Relaxed structures from a DFT study of the fcc Al(111) / 14.5 O atoms per nm² / fcc Al(111) junction

They can include metastable forms and reference structures, such as a clean host or a free molecule. Learned potentials proposed many of the starting structures, and made any amorphous part.

The stack (Al90O9), relaxed in r2SCAN under constraints:
99
Lattice="8.4739 0 0 -4.237 7.3387 0 0 0 36" pbc="T T F"
Al 0 1.631 6.5
Al 2.825 1.631 6.5
Al 5.649 1.631 6.5
Al -1.412 4.077 6.5
Al 1.412 4.077 6.5
Al 4.237 4.077 6.5
Al -2.825 6.523 6.5
Al 0 6.523 6.5
Al 2.825 6.523 6.5
Al 1.412 0.815 8.806
Al 4.237 0.815 8.806
Al 7.062 0.815 8.806
Al 0 3.262 8.806
Al 2.825 3.262 8.806
Al 5.649 3.262 8.806
Al -1.412 5.708 8.806
Al 1.412 5.708 8.806
Al 4.237 5.708 8.806
Al -0.005 0.011 11.112
Al 2.832 0.008 11.122
Al 5.647 0.01 11.111
Al -1.41 2.452 11.093
Al 1.409 2.455 11.109
Al 4.235 2.458 11.103
Al 0.002 4.904 11.119
Al 2.826 4.901 11.121
Al 5.642 4.897 11.114
Al -0.007 1.637 13.422
Al 2.825 1.633 13.405
Al 5.651 1.641 13.426
Al -1.417 4.078 13.43
Al 1.406 4.063 13.439
Al -2.825 6.532 13.406
Al -0.015 6.544 13.442
Al 2.829 6.552 13.435
Al 4.245 4.073 13.465
Al 1.406 0.825 15.73
Al 1.419 5.713 15.658
Al 4.237 5.718 15.74
Al 4.227 0.806 15.787
Al 7.06 0.81 15.793
Al 0.009 3.277 15.796
Al 2.82 3.273 15.752
Al 5.637 3.28 15.805
Al -1.412 5.733 15.788
Al 1.304 4.007 18.157
Al 4.339 4.058 18.21
Al -0.222 6.697 18.225
Al 2.862 6.719 18.158
O 1.333 5.793 18.55
O 2.809 3.315 18.877
O 4.216 5.758 18.866
O 7.044 0.829 19.202
O 4.186 0.879 19.171
O 0.014 3.332 19.193
O 5.65 3.304 19.166
O -1.457 5.785 19.161
O 1.399 0.863 19.372
Al 5.618 1.652 19.945
Al 2.833 1.833 19.922
Al -1.408 4.16 19.941
Al -2.962 6.473 19.918
Al -0.06 1.71 20.01
Al -1.426 2.477 22.275
Al 4.209 2.476 22.28
Al -2.846 4.944 22.272
Al 5.641 0 22.413
Al 1.418 2.504 22.373
Al 0.013 4.94 22.409
Al 2.812 4.927 22.413
Al 4.217 7.338 22.376
Al 2.836 0.018 22.477
Al 5.646 3.289 24.627
Al 1.395 0.846 24.674
Al 4.236 0.869 24.672
Al 7.056 0.86 24.657
Al -0.025 3.281 24.66
Al 2.832 3.286 24.665
Al -1.438 5.716 24.678
Al 1.413 5.735 24.713
Al 4.242 5.729 24.667
Al -0.006 1.636 26.974
Al 2.819 1.636 26.974
Al 5.643 1.636 26.974
Al -1.418 4.082 26.974
Al 1.406 4.082 26.974
Al 4.231 4.082 26.974
Al -2.831 6.528 26.974
Al -0.006 6.528 26.974
Al 2.819 6.528 26.974
Al 2.819 0.005 29.28
Al 5.643 0.005 29.28
Al 8.468 0.005 29.28
Al 1.406 2.451 29.28
Al 4.231 2.451 29.28
Al 7.056 2.451 29.28
Al -0.006 4.897 29.28
Al 2.819 4.897 29.28
Al 5.643 4.897 29.28

The stack (Al89O9), relaxed in r2SCAN under constraints:
98
Lattice="8.4739 0 0 -4.237 7.3387 0 0 0 36" pbc="T T F"
Al 0 1.631 6.5
Al 2.825 1.631 6.5
Al 5.649 1.631 6.5
Al -1.412 4.077 6.5
Al 1.412 4.077 6.5
Al 4.237 4.077 6.5
Al -2.825 6.523 6.5
Al 0 6.523 6.5
Al 2.825 6.523 6.5
Al 1.412 0.815 8.806
Al 4.237 0.815 8.806
Al 7.062 0.815 8.806
Al 0 3.262 8.806
Al 2.825 3.262 8.806
Al 5.649 3.262 8.806
Al -1.412 5.708 8.806
Al 1.412 5.708 8.806
Al 4.237 5.708 8.806
Al -0.001 0.013 11.126
Al 2.823 0.017 11.105
Al 5.643 0.021 11.128
Al 1.412 2.463 11.104
Al 4.231 2.457 11.114
Al 7.051 2.457 11.107
Al 0.006 4.91 11.122
Al 2.824 4.903 11.121
Al 5.637 4.91 11.101
Al -0.003 1.645 13.416
Al 2.816 1.651 13.448
Al -1.452 4.077 13.403
Al 1.407 4.094 13.421
Al -2.829 6.549 13.406
Al -0.007 6.542 13.426
Al 2.817 6.531 13.419
Al 5.617 1.656 13.467
Al 4.225 4.06 13.469
Al 7.068 0.856 15.678
Al -0.051 3.29 15.684
Al -1.433 5.692 15.7
Al 1.382 5.709 15.737
Al 4.265 5.709 15.67
Al 1.378 0.819 15.768
Al 4.196 0.817 15.8
Al 2.788 3.268 15.795
Al 4.096 2.414 18.142
Al 2.691 4.849 18.091
Al 1.272 7.329 18.086
Al 0.1 0.114 18.171
O 2.819 6.569 18.652
O 5.587 1.647 18.812
O 4.171 4.092 18.807
O -0.042 1.655 19.09
O 2.781 1.659 19.127
O 1.383 4.126 19.103
O -2.87 6.557 19.086
O -0.014 6.557 19.092
O -1.514 4.074 19.263
Al 6.918 2.339 19.791
Al 5.432 4.905 19.788
Al 2.802 0.022 19.866
Al 1.375 2.492 19.869
Al -0.026 4.937 19.864
Al 0.045 3.319 22.223
Al 5.648 3.303 22.231
Al -1.375 5.789 22.215
Al 4.254 5.761 22.237
Al 1.441 0.876 22.263
Al 4.281 0.892 22.339
Al 7.08 0.87 22.25
Al 2.871 3.339 22.337
Al 1.466 5.79 22.314
Al 0.015 1.699 24.549
Al -1.395 4.137 24.542
Al -2.804 6.576 24.548
Al 2.836 1.685 24.586
Al 5.685 1.702 24.574
Al 1.416 4.131 24.575
Al 4.274 4.152 24.572
Al 0.006 6.572 24.578
Al 2.855 6.595 24.599
Al 0.016 0.041 26.878
Al 2.841 0.041 26.878
Al 5.665 0.041 26.878
Al -1.396 2.487 26.878
Al 1.428 2.487 26.878
Al 4.253 2.487 26.878
Al -2.809 4.934 26.878
Al 0.016 4.934 26.878
Al 2.841 4.934 26.878
Al 1.428 0.857 29.185
Al 4.253 0.857 29.185
Al 7.078 0.857 29.185
Al 0.016 3.303 29.185
Al 2.841 3.303 29.185
Al 5.665 3.303 29.185
Al -1.396 5.749 29.185
Al 1.428 5.749 29.185
Al 4.253 5.749 29.185

The stack (Al89O9), relaxed in r2SCAN under constraints:
98
Lattice="8.4739 0 0 -4.237 7.3387 0 0 0 36" pbc="T T F"
Al 0 1.631 6.5
Al 2.825 1.631 6.5
Al 5.649 1.631 6.5
Al -1.412 4.077 6.5
Al 1.412 4.077 6.5
Al 4.237 4.077 6.5
Al -2.825 6.523 6.5
Al 0 6.523 6.5
Al 2.825 6.523 6.5
Al 1.412 0.815 8.806
Al 4.237 0.815 8.806
Al 7.062 0.815 8.806
Al 0 3.262 8.806
Al 2.825 3.262 8.806
Al 5.649 3.262 8.806
Al -1.412 5.708 8.806
Al 1.412 5.708 8.806
Al 4.237 5.708 8.806
Al 2.826 0.014 11.133
Al 5.65 0.001 11.121
Al 4.229 2.449 11.109
Al 7.059 2.449 11.106
Al 1.424 2.458 11.112
Al -2.821 4.897 11.123
Al 0.008 4.897 11.141
Al 2.819 4.903 11.125
Al 4.238 7.335 11.103
Al 0.007 1.634 13.398
Al 5.65 1.633 13.424
Al -1.402 4.093 13.405
Al 4.225 4.076 13.446
Al -2.821 6.54 13.435
Al 0.007 6.536 13.448
Al 2.804 1.663 13.473
Al 1.424 4.078 13.488
Al 2.836 6.523 13.469
Al 4.223 0.908 15.718
Al 7.071 0.86 15.726
Al -0.013 3.261 15.719
Al 5.659 3.274 15.684
Al -1.422 5.687 15.716
Al 1.405 0.814 15.811
Al 1.437 5.713 15.766
Al 4.244 5.668 15.775
Al 5.698 0.378 18.132
Al -0.042 5.082 18.12
Al 2.662 0.375 18.202
Al 2.952 5.143 18.166
O -0.047 6.828 18.649
O 1.451 4.334 18.816
O 2.827 6.804 18.884
O 2.819 1.916 19.113
O 5.674 1.875 19.113
O 4.271 4.34 19.084
O -1.351 4.36 19.11
O -2.831 6.815 19.132
O 0.032 1.896 19.347
Al -0.091 0.17 19.882
Al -1.436 2.746 19.926
Al 4.252 2.693 19.86
Al 1.472 2.867 19.855
Al -2.778 5.178 19.859
Al 2.851 3.499 22.22
Al 5.691 3.504 22.2
Al 4.272 5.966 22.227
Al 7.095 1.028 22.333
Al 0.061 3.531 22.321
Al 1.48 1.042 22.432
Al 4.285 1.027 22.359
Al -1.343 5.965 22.358
Al 1.455 5.952 22.363
Al 0.037 1.871 24.626
Al 2.879 1.892 24.624
Al 5.697 1.887 24.607
Al -1.384 4.304 24.609
Al 1.475 4.309 24.613
Al 4.289 4.31 24.573
Al -2.795 6.739 24.63
Al 2.883 6.752 24.619
Al 0.055 6.758 24.664
Al 0.049 0.211 26.925
Al 2.873 0.211 26.925
Al 5.698 0.211 26.925
Al -1.364 2.657 26.925
Al 1.461 2.657 26.925
Al 4.286 2.657 26.925
Al -2.776 5.103 26.925
Al 0.049 5.103 26.925
Al 2.873 5.103 26.925
Al 1.461 1.026 29.231
Al 4.286 1.026 29.231
Al 7.11 1.026 29.231
Al 0.049 3.472 29.231
Al 2.873 3.472 29.231
Al 5.698 3.472 29.231
Al -1.364 5.919 29.231
Al 1.461 5.919 29.231
Al 4.286 5.919 29.231

The stack (Al87O9), relaxed in r2SCAN under constraints:
96
Lattice="8.4739 0 0 -4.237 7.3387 0 0 0 36" pbc="T T F"
Al 0 1.631 6.5
Al 2.825 1.631 6.5
Al 5.649 1.631 6.5
Al -1.412 4.077 6.5
Al 1.412 4.077 6.5
Al 4.237 4.077 6.5
Al -2.825 6.523 6.5
Al 0 6.523 6.5
Al 2.825 6.523 6.5
Al 1.412 0.815 8.806
Al 4.237 0.815 8.806
Al 7.062 0.815 8.806
Al 0 3.262 8.806
Al 2.825 3.262 8.806
Al 5.649 3.262 8.806
Al -1.412 5.708 8.806
Al 1.412 5.708 8.806
Al 4.237 5.708 8.806
Al 2.822 0.015 11.12
Al 5.652 0.005 11.101
Al 8.468 0.008 11.098
Al 4.231 2.447 11.127
Al -1.408 2.453 11.119
Al 1.407 2.455 11.113
Al -0.001 4.902 11.104
Al 2.823 4.907 11.106
Al 5.64 4.901 11.115
Al 5.675 1.615 13.415
Al -1.41 4.089 13.369
Al 1.425 4.068 13.421
Al 4.205 4.053 13.412
Al 0.003 6.547 13.385
Al 2.837 6.546 13.434
Al -2.857 6.568 13.413
Al 0.006 1.637 13.503
Al 2.812 1.632 13.497
Al 5.628 3.25 15.576
Al 1.413 5.701 15.619
Al -1.471 5.788 15.618
Al 4.345 0.718 15.675
Al -0.014 3.399 15.71
Al 4.216 5.612 15.675
Al 5.496 3.009 18.12
Al 4.032 0.42 18.263
Al -0.002 3.028 18.277
Al 4 5.572 18.281
O 4.099 2.146 18.833
O 6.939 2.218 18.822
O 5.438 4.632 18.884
O 1.345 2.186 19.09
O -0.161 4.623 19.121
O 2.668 4.638 19.076
O -1.609 7.011 19.072
O 1.253 7.079 19.088
O 4.043 7.159 19.094
Al 6.856 0.703 19.799
Al 2.825 2.978 19.802
Al -1.669 5.347 19.82
Al 1.262 0.557 19.873
Al 1.259 5.45 19.886
Al -0.17 1.361 22.207
Al 2.701 1.353 22.198
Al 5.495 1.356 22.247
Al -2.982 6.208 22.199
Al -1.568 3.779 22.282
Al 1.251 3.789 22.268
Al 4.097 3.785 22.252
Al -0.147 6.244 22.263
Al 2.683 6.227 22.262
Al 1.267 2.147 24.533
Al 4.08 2.16 24.547
Al 2.675 4.601 24.544
Al 5.501 4.612 24.549
Al -1.574 7.049 24.526
Al 1.262 7.051 24.538
Al 4.093 7.062 24.533
Al 6.912 2.15 24.551
Al -0.149 4.607 24.551
Al 1.262 0.502 26.853
Al 4.086 0.502 26.853
Al 6.911 0.502 26.853
Al -0.151 2.949 26.853
Al 2.674 2.949 26.853
Al 5.499 2.949 26.853
Al -1.563 5.395 26.853
Al 1.262 5.395 26.853
Al 4.086 5.395 26.853
Al -0.151 1.318 29.159
Al 2.674 1.318 29.159
Al 5.499 1.318 29.159
Al -1.563 3.764 29.159
Al 1.262 3.764 29.159
Al 4.086 3.764 29.159
Al -2.975 6.21 29.159
Al -0.151 6.21 29.159
Al 2.674 6.21 29.159

One of the parted halves (Al54O9), relaxed in r2SCAN with the first 18 atoms held:
63
Lattice="8.4739 0 0 -4.237 7.3387 0 0 0 36" pbc="T T F"
Al 0 1.682 26.854
Al 2.825 1.682 26.854
Al 5.649 1.682 26.854
Al -1.412 4.129 26.854
Al 1.412 4.129 26.854
Al 4.237 4.129 26.854
Al -2.825 6.575 26.854
Al 0 6.575 26.854
Al 2.825 6.575 26.854
Al 0 0.052 29.16
Al 2.825 0.052 29.16
Al 5.649 0.052 29.16
Al -1.412 2.498 29.16
Al 1.412 2.498 29.16
Al 4.237 2.498 29.16
Al -2.825 4.944 29.16
Al 0 4.944 29.16
Al 2.825 4.944 29.16
O -0.008 0.029 16.829
O 2.816 0.029 16.831
O 5.64 0.028 16.829
O -1.42 2.475 16.828
O 1.404 2.475 16.831
O 4.228 2.474 16.828
O -2.833 4.921 16.829
O -0.008 4.921 16.831
O 2.816 4.921 16.83
Al 1.404 0.845 17.546
Al 4.229 0.845 17.545
Al 7.053 0.845 17.543
Al -0.009 3.291 17.548
Al 2.816 3.291 17.546
Al 5.641 3.291 17.542
Al -1.421 5.737 17.546
Al 1.403 5.737 17.547
Al 4.228 5.737 17.545
Al -0.007 1.65 19.927
Al 2.818 1.65 19.928
Al 5.642 1.65 19.926
Al -1.42 4.096 19.927
Al 1.405 4.096 19.929
Al 4.23 4.096 19.926
Al -2.832 6.542 19.927
Al -0.007 6.543 19.928
Al 2.818 6.543 19.927
Al -0.005 0.033 22.213
Al 2.819 0.033 22.214
Al 5.644 0.034 22.213
Al -1.418 2.48 22.213
Al 1.407 2.479 22.214
Al 4.232 2.48 22.213
Al -2.83 4.925 22.213
Al -0.006 4.926 22.214
Al 2.819 4.926 22.213
Al 1.41 0.866 24.548
Al 4.234 0.867 24.547
Al 7.059 0.867 24.547
Al -0.003 3.313 24.547
Al 2.822 3.313 24.547
Al 5.646 3.313 24.547
Al -1.415 5.759 24.547
Al 1.41 5.759 24.547
Al 4.234 5.759 24.547

One of the parted halves (Al45O8), relaxed in r2SCAN with the first 18 atoms held:
53
Lattice="8.4739 0 0 -4.237 7.3387 0 0 0 36" pbc="T T F"
Al 0 1.631 6.5
Al 2.825 1.631 6.5
Al 5.649 1.631 6.5
Al -1.412 4.077 6.5
Al 1.412 4.077 6.5
Al 4.237 4.077 6.5
Al -2.825 6.523 6.5
Al 0 6.523 6.5
Al 2.825 6.523 6.5
Al 1.412 0.815 8.806
Al 4.237 0.815 8.806
Al 7.062 0.815 8.806
Al 0 3.262 8.806
Al 2.825 3.262 8.806
Al 5.649 3.262 8.806
Al -1.412 5.708 8.806
Al 1.412 5.708 8.806
Al 4.237 5.708 8.806
Al -1.407 2.449 11.132
Al 1.412 2.447 11.123
Al 4.232 2.449 11.131
Al -0.005 4.88 11.131
Al 2.83 4.88 11.131
Al 5.649 4.885 11.13
Al -4.231 7.334 11.124
Al -1.418 7.334 11.123
Al 1.413 7.336 11.109
Al 0.009 1.619 13.419
Al 2.816 1.619 13.419
Al 5.649 1.632 13.407
Al 1.413 4.058 13.428
Al -2.825 6.499 13.443
Al -0.01 6.501 13.395
Al 2.835 6.5 13.395
Al -1.418 4.06 13.453
Al 4.242 4.06 13.453
Al 4.294 0.772 15.721
Al 7.005 0.772 15.72
Al 1.412 5.75 15.719
Al 1.412 0.798 15.837
Al 5.649 3.231 15.849
Al -1.402 5.697 15.843
Al 4.227 5.697 15.845
Al -0.005 3.254 15.85
Al 2.829 3.254 15.851
O 2.857 0.005 16.522
O 8.442 0.005 16.522
O 1.412 2.431 16.54
O 4.233 2.393 16.537
O 7.065 2.393 16.537
O 0.032 4.899 16.538
O 2.792 4.9 16.539
O 5.649 4.877 16.56

One of the parted halves (Al45O), relaxed in r2SCAN with the first 18 atoms held:
46
Lattice="8.4739 0 0 -4.237 7.3387 0 0 0 36" pbc="T T F"
Al 0 1.682 26.854
Al 2.825 1.682 26.854
Al 5.649 1.682 26.854
Al -1.412 4.129 26.854
Al 1.412 4.129 26.854
Al 4.237 4.129 26.854
Al -2.825 6.575 26.854
Al 0 6.575 26.854
Al 2.825 6.575 26.854
Al 0 0.052 29.16
Al 2.825 0.052 29.16
Al 5.649 0.052 29.16
Al -1.412 2.498 29.16
Al 1.412 2.498 29.16
Al 4.237 2.498 29.16
Al -2.825 4.944 29.16
Al 0 4.944 29.16
Al 2.825 4.944 29.16
O 4.239 5.775 19.056
Al 2.82 1.706 19.817
Al 5.655 1.706 19.818
Al 4.238 4.094 19.803
Al -2.79 6.627 19.819
Al 0.001 6.602 19.84
Al 2.792 6.627 19.818
Al 0.001 1.735 19.911
Al -1.387 4.128 19.934
Al 1.389 4.128 19.933
Al 0 0.069 22.198
Al 2.823 0.078 22.201
Al 5.652 0.078 22.201
Al -1.419 2.513 22.234
Al 1.42 2.513 22.234
Al 4.237 2.509 22.202
Al -2.826 4.97 22.2
Al 0 4.974 22.236
Al 2.827 4.97 22.2
Al 1.411 0.877 24.534
Al 4.237 0.88 24.524
Al 7.063 0.877 24.533
Al 0 3.325 24.535
Al 2.83 3.324 24.525
Al 5.644 3.324 24.526
Al -1.416 5.776 24.527
Al 1.416 5.776 24.527
Al 4.237 5.774 24.53

One of the parted halves (Al45O9), relaxed in r2SCAN with the first 18 atoms held:
54
Lattice="8.4739 0 0 -4.237 7.3387 0 0 0 36" pbc="T T F"
Al 0 1.631 6.5
Al 2.825 1.631 6.5
Al 5.649 1.631 6.5
Al -1.412 4.077 6.5
Al 1.412 4.077 6.5
Al 4.237 4.077 6.5
Al -2.825 6.523 6.5
Al 0 6.523 6.5
Al 2.825 6.523 6.5
Al 1.412 0.815 8.806
Al 4.237 0.815 8.806
Al 7.062 0.815 8.806
Al 0 3.262 8.806
Al 2.825 3.262 8.806
Al 5.649 3.262 8.806
Al -1.412 5.708 8.806
Al 1.412 5.708 8.806
Al 4.237 5.708 8.806
Al 1.412 2.439 11.132
Al 4.237 2.439 11.132
Al 7.061 2.439 11.132
Al 0 4.886 11.132
Al 2.825 4.886 11.132
Al 5.649 4.886 11.132
Al -1.412 7.332 11.132
Al 1.412 7.332 11.132
Al 4.237 7.332 11.132
Al 0 1.613 13.435
Al 2.824 1.613 13.435
Al 5.649 1.613 13.435
Al -1.413 4.059 13.435
Al 1.412 4.059 13.435
Al 4.237 4.059 13.435
Al -2.825 6.506 13.435
Al 0 6.506 13.435
Al 2.824 6.506 13.435
Al 1.412 0.798 15.826
Al 4.237 0.798 15.826
Al 7.061 0.798 15.825
Al 0 3.244 15.827
Al 2.824 3.244 15.825
Al 5.649 3.244 15.826
Al -1.413 5.69 15.825
Al 1.412 5.69 15.826
Al 4.237 5.69 15.826
O 1.412 2.428 16.542
O 4.237 2.428 16.542
O 7.061 2.428 16.542
O 0 4.875 16.542
O 2.824 4.875 16.541
O 5.649 4.875 16.542
O -1.413 7.321 16.542
O 1.412 7.321 16.542
O 4.237 7.321 16.542

One of the parted halves (Al45), relaxed in r2SCAN with the first 18 atoms held:
45
Lattice="8.4739 0 0 -4.237 7.3387 0 0 0 36" pbc="T T F"
Al 0 1.682 26.854
Al 2.825 1.682 26.854
Al 5.649 1.682 26.854
Al -1.412 4.129 26.854
Al 1.412 4.129 26.854
Al 4.237 4.129 26.854
Al -2.825 6.575 26.854
Al 0 6.575 26.854
Al 2.825 6.575 26.854
Al 0 0.052 29.16
Al 2.825 0.052 29.16
Al 5.649 0.052 29.16
Al -1.412 2.498 29.16
Al 1.412 2.498 29.16
Al 4.237 2.498 29.16
Al -2.825 4.944 29.16
Al 0 4.944 29.16
Al 2.825 4.944 29.16
Al 0.001 1.688 19.839
Al 2.826 1.688 19.838
Al 5.651 1.689 19.839
Al -1.412 4.135 19.838
Al 1.413 4.134 19.838
Al 4.238 4.135 19.84
Al -2.824 6.581 19.838
Al 0.001 6.581 19.84
Al 2.825 6.581 19.84
Al 0.001 0.065 22.198
Al 2.825 0.065 22.198
Al 5.65 0.065 22.199
Al -1.412 2.511 22.198
Al 1.413 2.511 22.198
Al 4.238 2.511 22.199
Al -2.824 4.957 22.198
Al 0.001 4.958 22.198
Al 2.825 4.957 22.198
Al 1.413 0.874 24.525
Al 4.237 0.874 24.526
Al 7.062 0.874 24.525
Al 0 3.32 24.526
Al 2.825 3.32 24.525
Al 5.65 3.32 24.525
Al -1.412 5.766 24.524
Al 1.413 5.767 24.525
Al 4.237 5.766 24.526

One of the parted halves (Al36), relaxed in r2SCAN with the first 18 atoms held:
36
Lattice="8.4739 0 0 -4.237 7.3387 0 0 0 36" pbc="T T F"
Al 0 1.631 6.5
Al 2.825 1.631 6.5
Al 5.649 1.631 6.5
Al -1.412 4.077 6.5
Al 1.412 4.077 6.5
Al 4.237 4.077 6.5
Al -2.825 6.523 6.5
Al 0 6.523 6.5
Al 2.825 6.523 6.5
Al 1.412 0.815 8.806
Al 4.237 0.815 8.806
Al 7.062 0.815 8.806
Al 0 3.262 8.806
Al 2.825 3.262 8.806
Al 5.649 3.262 8.806
Al -1.412 5.708 8.806
Al 1.412 5.708 8.806
Al 4.237 5.708 8.806
Al 0 0.008 11.098
Al 2.824 0.008 11.098
Al 5.649 0.008 11.098
Al -1.413 2.454 11.098
Al 1.411 2.455 11.098
Al 4.236 2.454 11.098
Al -2.825 4.901 11.098
Al 0 4.901 11.099
Al 2.825 4.901 11.098
Al 0 1.638 13.415
Al 2.824 1.636 13.414
Al 5.648 1.637 13.415
Al -1.412 4.083 13.414
Al 1.411 4.084 13.416
Al 4.236 4.083 13.415
Al -2.825 6.53 13.415
Al 0 6.529 13.415
Al 2.824 6.529 13.414

One of the parted halves (Al54O9), relaxed in r2SCAN with the first 18 atoms held:
63
Lattice="8.4739 0 0 -4.237 7.3387 0 0 0 36" pbc="T T F"
Al 0 1.682 26.854
Al 2.825 1.682 26.854
Al 5.649 1.682 26.854
Al -1.412 4.129 26.854
Al 1.412 4.129 26.854
Al 4.237 4.129 26.854
Al -2.825 6.575 26.854
Al 0 6.575 26.854
Al 2.825 6.575 26.854
Al 0 0.052 29.16
Al 2.825 0.052 29.16
Al 5.649 0.052 29.16
Al -1.412 2.498 29.16
Al 1.412 2.498 29.16
Al 4.237 2.498 29.16
Al -2.825 4.944 29.16
Al 0 4.944 29.16
Al 2.825 4.944 29.16
O 4.237 3.492 14.837
Al 2.987 3.385 16.037
Al 5.486 3.384 16.037
O -1.43 2.614 16.454
O 1.43 2.614 16.453
O 0 0.115 16.73
O -2.786 5.026 16.723
O 2.785 5.026 16.723
O 2.834 0.117 16.877
O 5.639 0.117 16.877
O 4.237 2.582 17.113
Al 1.397 1.043 17.36
Al 7.076 1.043 17.361
Al 0 3.421 17.37
Al 4.237 5.804 17.433
Al -1.374 5.758 17.587
Al 1.373 5.758 17.586
Al 4.236 0.918 17.678
Al 0 1.734 19.701
Al -1.427 4.121 19.89
Al 1.427 4.121 19.89
Al -2.852 6.563 19.887
Al 0 6.58 19.927
Al 2.851 6.563 19.888
Al 2.798 1.696 19.969
Al 5.675 1.696 19.968
Al 4.236 4.107 19.999
Al 0 0.078 22.177
Al 2.82 0.052 22.203
Al 5.654 0.052 22.203
Al -1.384 2.499 22.206
Al 1.383 2.5 22.206
Al 0 4.942 22.198
Al -2.815 4.961 22.22
Al 2.815 4.961 22.22
Al 4.237 2.491 22.271
Al 1.413 0.875 24.549
Al 7.06 0.875 24.549
Al 0 3.322 24.545
Al 2.813 3.323 24.546
Al 5.66 3.323 24.546
Al -1.41 5.762 24.538
Al 1.41 5.762 24.538
Al 4.237 5.772 24.531
Al 4.237 0.861 24.554

One of the parted halves (Al45O8), relaxed in r2SCAN with the first 18 atoms held:
53
Lattice="8.4739 0 0 -4.237 7.3387 0 0 0 36" pbc="T T F"
Al 0 1.631 6.5
Al 2.825 1.631 6.5
Al 5.649 1.631 6.5
Al -1.412 4.077 6.5
Al 1.412 4.077 6.5
Al 4.237 4.077 6.5
Al -2.825 6.523 6.5
Al 0 6.523 6.5
Al 2.825 6.523 6.5
Al 1.412 0.815 8.806
Al 4.237 0.815 8.806
Al 7.062 0.815 8.806
Al 0 3.262 8.806
Al 2.825 3.262 8.806
Al 5.649 3.262 8.806
Al -1.412 5.708 8.806
Al 1.412 5.708 8.806
Al 4.237 5.708 8.806
Al -1.406 2.441 11.122
Al 1.406 2.441 11.122
Al 4.237 2.444 11.107
Al -2.82 4.895 11.13
Al 0 4.893 11.121
Al 2.819 4.895 11.13
Al -1.418 7.325 11.129
Al 1.417 7.326 11.13
Al 4.237 7.331 11.128
Al 0 1.605 13.44
Al 2.815 1.607 13.393
Al 5.658 1.607 13.393
Al -1.404 4.063 13.416
Al 1.403 4.063 13.415
Al 4.237 4.077 13.404
Al -2.83 6.505 13.45
Al -0.001 6.502 13.424
Al 2.829 6.505 13.45
Al 4.236 0.854 15.717
Al 2.879 3.215 15.717
Al 5.592 3.216 15.717
Al 1.422 0.801 15.839
Al 7.049 0.801 15.84
Al -0.001 3.241 15.833
Al -1.418 5.697 15.845
Al 1.416 5.696 15.846
Al 4.236 5.673 15.844
O 2.856 0.004 16.536
O 5.616 0.003 16.536
O 1.444 2.448 16.519
O 7.028 2.448 16.519
O 2.82 4.836 16.533
O 5.652 4.837 16.533
O -0.001 4.874 16.536
O 4.236 7.319 16.554

One of the parted halves (Al45O), relaxed in r2SCAN with the first 18 atoms held:
46
Lattice="8.4739 0 0 -4.237 7.3387 0 0 0 36" pbc="T T F"
Al 0 1.682 26.854
Al 2.825 1.682 26.854
Al 5.649 1.682 26.854
Al -1.412 4.129 26.854
Al 1.412 4.129 26.854
Al 4.237 4.129 26.854
Al -2.825 6.575 26.854
Al 0 6.575 26.854
Al 2.825 6.575 26.854
Al 0 0.052 29.16
Al 2.825 0.052 29.16
Al 5.649 0.052 29.16
Al -1.412 2.498 29.16
Al 1.412 2.498 29.16
Al 4.237 2.498 29.16
Al -2.825 4.944 29.16
Al 0 4.944 29.16
Al 2.825 4.944 29.16
O 7.064 0.883 19.055
Al 0.035 1.735 19.818
Al 2.827 1.711 19.841
Al 5.618 1.735 19.817
Al 1.408 4.154 19.817
Al 4.244 4.153 19.817
Al 2.826 6.541 19.803
Al -1.411 4.182 19.911
Al -2.799 6.575 19.934
Al -0.023 6.575 19.933
Al -0.001 0.078 22.2
Al 2.825 0.082 22.236
Al 5.652 0.078 22.2
Al -1.412 2.516 22.198
Al 1.411 2.525 22.201
Al 4.24 2.525 22.201
Al -2.831 4.959 22.233
Al 0.008 4.959 22.233
Al 2.825 4.956 22.202
Al 1.409 0.884 24.527
Al 4.241 0.884 24.527
Al 7.062 0.882 24.53
Al -0.001 3.323 24.534
Al 2.825 3.326 24.524
Al 5.651 3.323 24.534
Al -1.412 5.772 24.535
Al 1.418 5.771 24.526
Al 4.232 5.771 24.526
